Relaxed structures: In0.75Ga0.25As/In0.125Al0.375Ga0.5As on InP(001)

Each layer is strained to the substrate's lattice, and an alloy is one quasirandom cell.

A superlattice of the two layers (Al8As48Ga17In23), relaxed in r2SCAN:
96
Lattice="8.3226 0 0 0 8.3226 0 0 0 34.8551" pbc="T T T"
In 4.156 8.312 0.727
Ga 4.157 4.164 0.782
In 0.009 8.316 0.781
In 0.008 4.167 0.85
As 2.21 4.174 2.274
As 6.116 4.165 2.252
As 2.109 8.304 2.327
As 6.218 8.316 2.304
In 2.154 2.09 3.846
In 6.172 2.091 3.836
In 2.157 6.226 3.903
In 6.176 6.227 3.852
As 8.32 2.089 5.293
As 8.305 6.233 5.342
As 4.167 2.078 5.517
As 4.195 6.242 5.564
Ga 4.18 0.021 6.898
In 8.294 0.022 6.873
Ga 4.181 4.138 6.896
In 8.296 4.139 6.876
As 2.18 0 8.293
As 2.174 4.158 8.282
As 6.131 0.096 8.388
As 6.143 4.066 8.376
Ga 6.175 2.089 9.844
In 2.147 6.233 9.848
In 6.183 6.235 9.848
In 2.133 2.086 9.85
As 8.217 2.061 11.218
As 0.003 6.264 11.316
As 4.255 2.153 11.394
As 4.166 6.164 11.493
In 8.303 4.135 12.802
In 4.183 0.023 12.936
In 8.298 0.028 12.873
Ga 4.185 4.135 12.855
As 2.167 4.128 14.252
As 6.158 4.154 14.299
As 2.06 0.017 14.45
As 6.26 0.003 14.5
In 2.095 2.146 15.949
In 2.095 6.165 15.901
In 6.229 2.15 15.966
In 6.23 6.168 15.955
As 0.006 2.208 17.512
As 4.156 2.19 17.541
As 0.015 6.112 17.492
As 4.147 6.13 17.521
In 0.004 8.318 18.915
Ga 0.005 4.164 18.98
Al 4.159 4.164 18.976
In 4.159 8.318 18.955
As 2.082 4.165 20.358
As 6.242 4.171 20.353
As 2.071 0 20.496
As 6.253 8.321 20.492
Ga 2.078 2.112 21.771
Ga 6.246 2.115 21.763
Ga 2.078 6.215 21.777
Al 6.245 6.219 21.768
As 4.164 2.092 23.123
As 8.322 2.094 23.123
As 4.164 6.236 23.122
As 8.321 6.233 23.121
Ga 0.001 0.002 24.478
Al 4.163 0.002 24.478
Ga 0 4.162 24.472
Ga 4.162 4.162 24.47
As 2.082 0.003 25.847
As 2.079 4.168 25.809
As 6.244 4.164 25.816
As 6.242 0.002 25.852
Ga 2.077 2.111 27.173
Al 6.245 2.107 27.174
Al 2.078 6.223 27.182
Al 6.246 6.22 27.177
As 4.163 2.172 28.508
As 8.322 2.159 28.521
As -0.001 6.164 28.519
As 4.163 6.151 28.506
In -0.001 0.002 30.019
In 4.164 0.003 29.975
Ga 0 4.16 29.952
Al 4.163 4.16 29.951
As 2.08 4.161 31.32
As 6.243 4.163 31.326
As 2.102 0.001 31.551
As 6.221 0.002 31.562
Ga 2.09 2.145 32.782
Ga 6.234 2.147 32.788
Ga 2.091 6.178 32.78
Al 6.234 6.182 32.782
As 0.005 2.114 34.106
As 4.163 6.114 34.141
As 0.001 6.208 34.09
As 4.158 2.2 34.157
